Relaxed structures: Cmc21 Si2N2O(110) on I4/mmm Ba2ZrS4(001)

1 cell of Si2N2O(110) on 1 of Ba2ZrS4(001), with [1-10] along [010]; the film is strained by +2.3% and −5.0% in the plane and +1.4% along its normal. The learned potential PET-MAD placed the film on the substrate, for up to three pairs of terminations. DFT then relaxed up to 6 Å on each side of the interface, with the rest of the substrate held and the rest of the film rigid, and the same atoms of each slab alone.

The interface (6 Ba, 16 N, 8 O, 12 S, 16 Si and 3 Zr atoms), relaxed in r2SCAN+rVV10:
61
Lattice="4.9585 0 0 0 4.9585 0 0 0 53.76" pbc="T T F"
S 4.952 4.953 6.884
Ba 2.486 2.478 7.318
Zr 0.003 4.956 9.421
S 0.006 2.477 9.457
S 2.48 4.956 9.456
Ba 2.479 2.479 11.693
S 0 0 12.036
S 2.479 2.479 14.759
Ba 0 0 15.102
S 2.479 0 17.338
S 0 2.479 17.338
Zr 2.479 2.479 17.338
Ba 0 0 19.575
S 2.479 2.479 19.918
S 0 0 22.641
Ba 2.479 2.479 22.984
Zr 4.937 0.045 25.129
S 4.955 2.49 25.222
S 2.473 0.006 25.262
S 0.091 4.731 27.731
Ba 2.495 2.603 27.996
Si 4.691 0.504 29.688
N 4.939 2.146 29.655
O 3.119 0.102 30.023
N 0.697 4.594 30.807
Si 0.501 2.886 31.063
Si 2.126 0.417 31.322
N 2.005 2.13 31.555
O 4.521 2.677 32.381
Si 2.971 2.902 32.766
N 2.615 4.609 32.786
Si 2.401 0.419 34.324
N 2.723 2.121 34.284
O 0.903 0.152 34.857
N 3.407 4.58 35.463
Si 3.21 2.893 35.75
Si 4.81 0.411 36.053
N 4.613 2.098 36.337
O 2.163 2.641 36.954
Si 0.662 2.892 37.479
N 0.32 4.589 37.523
N 0.518 2.114 39.013
Si 0.184 0.415 39.054
O 3.647 0.152 39.589
N 1.193 4.58 40.195
Si 0.996 2.893 40.482
Si 2.596 0.411 40.785
N 2.399 2.098 41.069
O 4.907 2.641 41.686
Si 3.403 2.895 42.209
N 3.067 4.592 42.25
N 3.212 2.118 43.742
Si 2.841 0.416 43.77
O 1.297 0.206 44.191
N 3.826 4.585 44.946
Si 3.698 2.888 45.205
Si 0.333 0.388 45.513
N 0.162 2.1 45.739
O 2.699 2.489 46.458
Si 1.231 3.094 46.533
N 0.906 4.617 46.892

The strained slab of Cmc21 Si2N2O(110) alone (16 N, 8 O and 16 Si atoms), relaxed in r2SCAN+rVV10:
40
Lattice="4.9585 0 0 0 4.9585 0 0 0 30.72" pbc="T T F"
N 4.893 2.145 6.72
Si 4.567 0.623 7.081
O 3.102 0.018 7.171
N 0.684 4.586 7.866
Si 0.505 2.874 8.099
Si 2.098 0.418 8.418
N 1.97 2.114 8.674
O 4.5 2.702 9.423
Si 2.956 2.903 9.85
N 2.583 4.608 9.881
Si 2.398 0.425 11.418
N 2.734 2.124 11.375
O 0.901 0.159 11.95
N 3.405 4.587 12.557
Si 3.207 2.901 12.844
Si 4.808 0.418 13.147
N 4.611 2.105 13.43
O 2.16 2.648 14.047
Si 0.659 2.899 14.573
N 0.317 4.596 14.617
Si 0.182 0.422 16.148
N 0.516 2.121 16.107
O 3.645 0.159 16.682
N 1.191 4.587 17.288
Si 0.993 2.901 17.576
Si 2.594 0.418 17.879
N 2.397 2.105 18.162
O 4.905 2.648 18.779
Si 3.401 2.903 19.302
N 3.065 4.599 19.344
N 3.21 2.125 20.836
Si 2.839 0.423 20.864
O 1.295 0.213 21.284
N 3.824 4.592 22.039
Si 3.696 2.895 22.299
Si 0.331 0.395 22.606
N 0.16 2.108 22.833
O 2.697 2.496 23.552
Si 1.229 3.101 23.627
N 0.904 4.625 23.986
